Relaxed structures: Fm-3m PtIn2(110) on F-43m ZnS(110)

2 cells of PtIn2(110) on 3 of ZnS(110), with [001] along [1-1-2]; the film is strained by +3.0% and +3.0% in the plane and −3.9% along its normal. The learned potential PET-MAD placed the film on the substrate, for up to three pairs of terminations. DFT then relaxed up to 6 Å on each side of the interface, with the rest of the substrate held and the rest of the film rigid, and the same atoms of each slab alone.

The interface (24 In, 12 Pt, 30 S and 30 Zn atoms), relaxed in r2SCAN+rVV10:
96
Lattice="3.7975 5.3705 0 -7.595 5.3705 0 0 0 44.8" pbc="T T F"
S -3.799 4.121 7.212
S -0.002 4.121 7.212
S -3.799 9.491 7.212
Zn -1.902 3.067 7.777
Zn 1.896 3.067 7.777
Zn -1.902 8.438 7.777
Zn -3.796 5.366 9.152
Zn 0.002 5.366 9.152
Zn -3.796 10.737 9.152
S -1.898 1.343 9.253
S -5.695 6.714 9.253
S -1.898 6.714 9.253
S -3.796 4.047 11.11
S 0.001 4.047 11.11
S -3.796 9.418 11.11
Zn -1.898 2.696 11.159
Zn 1.9 2.696 11.159
Zn -1.898 8.066 11.159
Zn 0 0 13.03
S -1.899 1.343 13.03
Zn -3.798 5.37 13.03
Zn 0 5.37 13.03
S -5.696 6.713 13.03
S -1.899 6.713 13.03
Zn -1.899 2.685 14.929
Zn 1.899 2.685 14.929
S -3.797 4.028 14.929
S 0 4.028 14.929
Zn -1.899 8.056 14.929
S -3.798 9.398 14.929
Zn 0 0 16.828
S -1.899 1.343 16.828
Zn -3.798 5.37 16.828
Zn 0 5.37 16.828
S -5.696 6.713 16.828
S -1.899 6.713 16.828
Zn -1.899 2.685 18.726
Zn 1.899 2.685 18.726
S -3.797 4.028 18.726
S 0 4.028 18.726
Zn -1.899 8.056 18.726
S -3.798 9.398 18.726
Zn 0.01 0.028 20.619
S -1.905 1.362 20.643
Zn -0.011 5.411 20.565
S -5.674 6.712 20.602
S -1.915 6.715 20.635
Zn -3.797 5.332 20.674
Zn 1.937 2.77 22.42
S -0.03 3.993 22.411
S -3.738 9.414 22.498
Zn -1.949 2.693 22.592
S -3.834 4.057 22.635
Zn -1.893 8.023 22.571
Zn 0.021 5.629 23.938
S 1.97 6.629 24.409
S -5.739 6.98 24.373
Zn -7.328 5.248 24.473
S -1.937 6.614 24.461
Zn -4.115 5.341 24.637
Pt -1.877 1.97 26.781
Pt -5.634 4.663 26.76
In -0.916 7.438 26.785
In 0.901 1.96 26.851
In -2.882 4.493 26.911
In 3.012 4.657 26.881
Pt 1.93 3.344 28.928
Pt -1.865 6.004 28.901
In 0.955 5.986 28.943
In -4.69 6.061 28.947
In -0.916 3.339 28.953
In -2.817 8.641 28.984
In 0.952 1.941 31.103
Pt -1.869 1.979 31.13
In -2.837 4.618 31.106
Pt -5.648 4.673 31.115
In 2.919 4.723 31.117
In -0.877 7.396 31.105
Pt 1.943 3.324 33.272
In -0.872 3.374 33.271
Pt -1.855 6.01 33.272
In 0.958 5.96 33.272
In -4.67 6.059 33.271
In -2.839 8.645 33.272
In 0.949 1.922 35.421
In -2.848 4.607 35.421
In 2.935 4.729 35.421
In -0.863 7.414 35.421
Pt -1.855 1.982 35.481
Pt -5.653 4.668 35.481
Pt 1.946 3.325 37.495
Pt -1.852 6.01 37.495
In -0.828 3.435 37.582
In 0.919 5.902 37.585
In -4.625 6.121 37.582
In -2.879 8.587 37.585

The strained slab of Fm-3m PtIn2(110) alone (24 In and 12 Pt atoms), relaxed in r2SCAN+rVV10:
36
Lattice="3.7975 5.3705 0 -7.595 5.3705 0 0 0 24" pbc="T T F"
In 0.918 1.899 6.579
In -2.879 4.584 6.58
In 2.948 4.768 6.581
In -0.849 7.453 6.582
Pt -1.865 1.99 6.701
Pt -5.662 4.676 6.7
Pt 1.933 3.332 8.699
Pt -1.865 6.018 8.699
In -0.88 3.382 8.792
In 0.948 5.967 8.791
In -4.678 6.067 8.792
In -2.849 8.653 8.79
In 0.952 1.946 10.921
Pt -1.865 1.988 10.928
In -2.845 4.631 10.921
Pt -5.663 4.674 10.928
In 2.912 4.716 10.921
In -0.885 7.402 10.921
Pt 1.933 3.33 13.08
In -0.882 3.379 13.079
Pt -1.864 6.015 13.08
In 0.949 5.965 13.08
In -4.679 6.064 13.079
In -2.849 8.65 13.08
In 0.94 1.927 15.229
In -2.857 4.612 15.229
In 2.925 4.734 15.229
In -0.872 7.42 15.229
Pt -1.865 1.988 15.289
Pt -5.662 4.673 15.289
Pt 1.936 3.33 17.303
Pt -1.862 6.015 17.303
In -0.837 3.441 17.39
In 0.909 5.908 17.393
In -4.635 6.126 17.39
In -2.888 8.593 17.393
